Relaxed crystal structures

BaNH (Pnma), relaxed in r2SCAN:
{"group": "Pnma", "cell": {"a": 8.072, "b": 4.132, "c": 6.383}, "sites": [["Ba", "4c", 0.1493, 0.25, 0.3304], ["N", "4c", 0.1061, 0.25, 0.7269], ["H", "4c", 0.064, 0.25, 0.8805]]}

Ba2NH3 (P3m1), relaxed in r2SCAN:
{"group": "P3m1", "cell": {"a": 4.415, "c": 6.673}, "sites": [["Ba", "1b", "1/3", "2/3", 0.267], ["Ba", "1c", "2/3", "1/3", 0.8165], ["N", "1a", 0, 0, 0.0419], ["H", "1a", 0, 0, 0.1964], ["H", "1b", "1/3", "2/3", 0.6711], ["H", "1c", "2/3", "1/3", 0.4047]]}

Ba2H2Te (P-3m1), relaxed in r2SCAN:
{"group": "P-3m1", "cell": {"a": 4.737, "c": 7.849}, "sites": [["Ba", "2d", "1/3", "2/3", 0.2706], ["H", "2d", "1/3", "2/3", 0.6152], ["Te", "1a", 0, 0, 0]]}

Ba2H2Te (I4/mmm), relaxed in r2SCAN:
{"group": "I4/mmm", "cell": {"a": 4.409, "c": 13.896}, "sites": [["Ba", "4e", 0, 0, 0.3583], ["H", "4d", 0, 0.5, 0.25], ["Te", "2a", 0, 0, 0]]}

Ba2MnH7 (Imm2), relaxed in r2SCAN:
{"group": "Imm2", "cell": {"a": 8.388, "b": 5.638, "c": 5.583}, "sites": [["Ba", "4c", 0.2533, 0, 0.5], ["Mn", "2a", 0, 0, 0.0085], ["H", "4c", 0.2023, 0, 0.0054], ["H", "2a", 0, 0, 0.2816], ["H", "4d", 0, 0.2549, 0.133], ["H", "4d", 0, 0.1902, 0.7794]]}

Ba3Cu2H8 (R-3m), relaxed in r2SCAN:
{"group": "R-3m", "cell": {"a": 5.445, "c": 22.001}, "sites": [["Ba", "3a", 0, 0, 0], ["Ba", "6c", 0, 0, 0.2122], ["Cu", "6c", 0, 0, 0.4104], ["H", "6c", 0, 0, 0.3369], ["H", "18h", 0.164, 0.836, 0.5628]]}

Ba3PH3 (R-3c), relaxed in r2SCAN:
{"group": "R-3c", "cell": {"a": 8.925, "c": 15.936}, "sites": [["Ba", "18e", 0.3444, 0, 0.25], ["P", "6b", 0, 0, 0], ["H", "18e", 0.757, 0, 0.25]]}
